Relaxed structures: P-31m CaSb2O6(10-12) on P42/nmc ZrO2(001)

1 cell of CaSb2O6(10-12) on 4 of ZrO2(001), with [1-210] along [110]; the film is strained by −2.0% and −3.2% in the plane and +3.1% along its normal. The learned potential PET-MAD placed the film on the substrate, for up to three pairs of terminations. DFT then relaxed up to 6 Å on each side of the interface, with the rest of the substrate held and the rest of the film rigid, and the same atoms of each slab alone.

The interface (9 Ca, 110 O, 18 Sb and 28 Zr atoms), relaxed in r2SCAN+rVV10:
165
Lattice="3.5958 3.5958 0 -7.1917 7.1917 0 0 0 53.76" pbc="T T F"
O -1.817 3.603 7.42
O 1.779 3.603 7.42
O -5.412 7.199 7.42
O -1.817 7.199 7.42
Zr 1.781 1.804 8.368
Zr -1.815 5.4 8.368
Zr 1.781 5.4 8.368
Zr -1.815 8.995 8.368
O -0.016 1.808 9.305
O -3.612 5.404 9.305
O -0.016 5.404 9.305
O -3.612 9 9.305
O -1.815 3.605 10.037
O 1.781 3.605 10.037
O -5.41 7.201 10.037
O -1.815 7.201 10.037
Zr -0.019 3.597 11.007
Zr 3.577 3.597 11.007
Zr -3.615 7.193 11.007
Zr -0.019 7.193 11.007
O -0.007 1.799 12.013
O -3.602 5.395 12.013
O -0.006 5.395 12.013
O -3.602 8.991 12.013
O -1.799 3.596 12.617
O 1.796 3.596 12.617
O -5.395 7.192 12.617
O -1.799 7.192 12.617
Zr -1.798 1.798 13.627
Zr 1.798 1.798 13.627
Zr -5.394 5.394 13.627
Zr -1.798 5.394 13.627
O 0 1.798 14.668
O -3.596 5.394 14.668
O 0 5.394 14.668
O -3.596 8.99 14.668
O -1.798 3.596 15.186
O 1.798 3.596 15.186
O -5.394 7.192 15.186
O -1.798 7.192 15.186
Zr 0 0 16.227
Zr -3.596 3.596 16.227
Zr 0 3.596 16.227
Zr -3.596 7.192 16.227
O 0 1.798 17.268
O -3.596 5.394 17.268
O 0 5.394 17.268
O -3.596 8.99 17.268
O -1.798 3.596 17.787
O 1.798 3.596 17.787
O -5.394 7.192 17.787
O -1.798 7.192 17.787
Zr -1.798 1.798 18.828
Zr 1.798 1.798 18.828
Zr -5.394 5.394 18.828
Zr -1.798 5.394 18.828
O 0 1.88 19.826
O -0.002 5.352 19.823
O -3.612 5.477 19.854
O -3.578 8.96 19.87
O 1.838 3.612 20.328
O -1.775 7.172 20.44
O -1.87 3.656 20.471
O -5.444 7.259 20.519
Zr 0.037 3.634 21.322
Zr -3.569 7.168 21.409
Zr -3.622 3.625 21.541
Zr 3.542 3.624 21.5
O -0.327 1.895 22.351
O 0 5.37 22.388
O -4.05 5.464 22.423
O -3.801 8.922 22.49
O 1.705 3.564 22.864
O -2.001 7.078 23.213
O -2.227 3.722 23.279
O -5.978 7.287 23.423
Zr 1.642 5.321 23.945
Zr 1.724 1.972 24.087
Zr -2.08 8.966 24.082
Zr -2.193 5.37 24.358
O -0.248 2.416 24.866
O -0.12 5.337 25.004
O -4.019 5.651 25.067
O -3.824 8.731 25.175
O 1.825 3.731 25.51
O -1.921 4.382 26.334
Sb 0.043 3.762 26.366
O -1.361 7.341 27.042
Ca -4.604 8.505 27.468
O 0.196 2.306 27.553
O -3.724 6.278 27.775
O 0.079 5.042 27.912
Sb -1.817 5.663 27.93
O -2.75 9.268 28.565
Sb -4.563 4.781 28.703
O -2.655 4.226 28.973
Ca -1.663 2.144 29.301
O -5.623 8.232 29.466
O -1.58 6.732 29.595
O 2.584 3.59 29.934
Sb -6.329 6.623 30.316
O -4.582 5.742 30.467
O -0.084 3.042 30.78
Sb 1.686 2.213 31.043
O -3.638 8.835 31.362
O 0.555 5.711 31.594
Ca -2.8 6.725 31.722
O -6.18 7.771 31.928
O -2.01 4.659 32.194
Sb -0.134 4.094 32.475
O 1.65 3.272 32.693
O -1.061 7.643 33.025
Sb -2.871 3.226 33.242
O -0.996 2.661 33.523
O -4.023 6.69 33.849
Ca -0.186 0.548 33.987
O 0.052 5.191 34.123
O -2.977 9.221 34.448
Sb -4.696 5.061 34.73
O -2.912 4.238 34.947
O -5.623 8.61 35.28
Sb -3.838 7.788 35.496
O -1.963 7.224 35.778
O 2.202 4.061 36.103
Ca -1.153 5.11 36.241
O -4.51 6.158 36.377
O -0.347 2.996 36.703
Sb 1.529 2.431 36.984
O -3.879 8.801 37.202
O 0.602 5.98 37.534
Sb -1.209 1.563 37.751
O 0.666 0.999 38.033
O -2.361 5.028 38.358
Ca -5.715 6.077 38.496
O 1.715 3.528 38.632
O -1.314 7.558 38.957
Sb -3.034 3.398 39.239
O -1.25 2.575 39.456
O -3.961 6.947 39.789
Sb -2.175 6.125 40.005
O -0.3 5.561 40.287
O -3.327 9.59 40.612
Ca 0.454 3.469 40.842
O -2.823 4.486 40.879
O 1.288 1.349 41.226
Sb -4.016 7.964 41.475
O -2.228 7.148 41.7
O 2.238 4.347 42.153
Sb -6.765 7.11 42.275
O -4.879 6.555 42.545
Ca -3.986 4.408 42.944
O -0.706 3.394 43.015
O -3.861 9.062 43.121
O 0.333 5.901 43.64
Sb -1.381 1.759 43.9
O 0.404 0.845 44.05
O -2.333 5.383 44.218
Sb -0.574 4.507 44.723
O -1.548 8.286 44.847
O 1.35 3.92 44.969
Ca -4.976 8.942 45.099
O -1.121 2.827 45.534
Sb -2.313 6.784 45.591
O -0.909 5.655 46.339
O -3.949 7.313 46.282

The strained slab of P-31m CaSb2O6(10-12) alone (9 Ca, 54 O and 18 Sb atoms), relaxed in r2SCAN+rVV10:
81
Lattice="3.5958 3.5958 0 -7.1917 7.1917 0 0 0 33.6" pbc="T T F"
O -1.42 4.578 6.711
O 1.605 2.916 6.759
Sb -0.024 3.445 7.455
O -1.212 7.385 7.518
Ca -4.551 8.465 7.919
O -3.678 6.287 8.07
O -0.794 1.948 8.192
Sb -1.758 5.713 8.333
O -0.007 4.832 8.842
O -2.733 9.373 8.98
Sb -4.545 4.86 9.142
O -2.669 4.315 9.403
O -5.663 8.356 9.916
O -1.626 6.827 10.031
Ca -1.934 2.215 10.105
O 2.55 3.663 10.498
Sb -6.351 6.706 10.748
O -4.571 5.87 10.878
O -0.099 3.069 11.357
Sb 1.691 2.255 11.572
O -3.614 8.878 11.807
O 0.492 5.748 12.169
Ca -2.792 6.761 12.201
O -6.156 7.793 12.41
O -2.028 4.675 12.758
Sb -0.152 4.11 13.04
O 1.632 3.288 13.257
O -1.079 7.659 13.589
Sb -2.889 3.242 13.806
O -1.015 2.678 14.088
O -4.041 6.707 14.413
Ca -0.205 0.564 14.551
O 0.034 5.207 14.687
O -2.995 9.237 15.012
Sb -4.715 5.077 15.294
O -2.93 4.255 15.511
O -5.641 8.626 15.844
Sb -3.856 7.804 16.061
O -1.981 7.24 16.342
O 2.184 4.077 16.667
Ca -1.171 5.126 16.805
O -4.528 6.174 16.942
O -0.366 3.012 17.267
Sb 1.51 2.447 17.549
O -3.897 8.817 17.766
O 0.584 5.997 18.098
Sb -1.227 1.579 18.315
O 0.648 1.015 18.597
O -2.379 5.044 18.922
Ca -5.734 6.093 19.06
O 1.697 3.545 19.196
O -1.332 7.575 19.522
Sb -3.052 3.414 19.803
O -1.268 2.592 20.02
O -3.979 6.963 20.353
Sb -2.193 6.142 20.57
O -0.318 5.577 20.851
O -3.345 9.606 21.176
Ca 0.435 3.485 21.407
O -2.841 4.503 21.443
O 1.27 1.365 21.79
Sb -4.034 7.98 22.039
O -2.246 7.165 22.265
O 2.22 4.363 22.717
Sb -6.783 7.126 22.84
O -4.897 6.571 23.109
Ca -4.004 4.424 23.509
O -0.724 3.41 23.579
O -3.88 9.079 23.686
O 0.314 5.918 24.204
Sb -1.399 1.775 24.464
O 0.386 0.861 24.614
O -2.351 5.399 24.782
Sb -0.592 4.523 25.288
O -1.567 8.303 25.412
O 1.332 3.937 25.534
Ca -4.994 8.958 25.664
O -1.139 2.844 26.098
Sb -2.331 6.8 26.155
O -3.967 7.33 26.846
O -0.927 5.671 26.903
